Relaxed point defects in NaPd3InSn (P3m1)

Each is one defect in a periodic cell, named by the atoms that it adds and removes. Nearby atoms may have rearranged, and its site needn't be the most stable one. Unless it was free, the lattice is the bulk crystal's, which may come from another functional.

One Pd vacancy (In9Na9Pd26Sn9), relaxed in r2SCAN:
53
Lattice="8.5868 -4.9576 -4.3034 0 9.9151 -4.3034 8.5868 4.9576 4.3034" pbc="T T T"
Na 8.646 5.084 -8.213
Sn 11.45 6.61 -5.557
In 8.651 8.225 -5.614
In 8.623 -1.673 -5.473
Sn 8.607 1.664 -5.539
In 5.735 3.336 -5.536
In 11.434 3.29 -5.529
Sn 5.732 6.598 -5.531
In 2.835 8.279 -5.538
In 14.317 8.283 -5.529
Na 2.863 4.965 -4.064
Na 8.597 4.951 -4.064
Na 11.46 9.91 -4.064
Na 11.369 -0.115 -3.91
Pd 7.085 -2.388 -3.38
Pd 8.472 0.016 -3.38
Pd 4.297 2.454 -3.401
Pd 7.138 2.476 -3.372
Pd 10.005 2.455 -3.376
Pd 12.891 2.482 -3.379
Pd 5.729 4.973 -3.37
Pd 11.482 4.96 -3.36
Pd 10.028 7.431 -3.44
Pd 12.895 7.406 -3.36
Pd 15.745 7.425 -3.379
Pd 1.426 7.455 -3.382
Pd 4.321 7.458 -3.385
Pd 7.159 7.452 -3.386
Pd 2.929 9.933 -3.372
Pd 8.575 9.905 -3.386
Pd 14.325 9.938 -3.376
Sn 14.311 1.629 -1.236
Sn 2.861 1.653 -1.207
Sn 8.601 1.652 -1.227
In 5.697 3.32 -1.234
In 11.428 3.281 -1.233
Sn 5.731 6.607 -1.229
Sn 11.388 6.645 -1.233
In 8.629 8.238 -1.23
Sn 8.593 11.563 -1.229
Na 5.754 -0.017 -0.273
Na 14.275 4.979 -0.321
Na 5.734 9.91 -0.191
Na 8.581 4.953 0.24
Pd 4.312 2.412 0.932
Pd 7.151 2.445 0.919
Pd 10.007 2.467 0.934
Pd 12.873 2.496 0.931
Pd 5.706 4.952 0.921
Pd 11.472 4.967 0.903
Pd 7.147 7.451 0.932
Pd 8.57 9.915 0.932
Pd 10.022 7.434 0.992
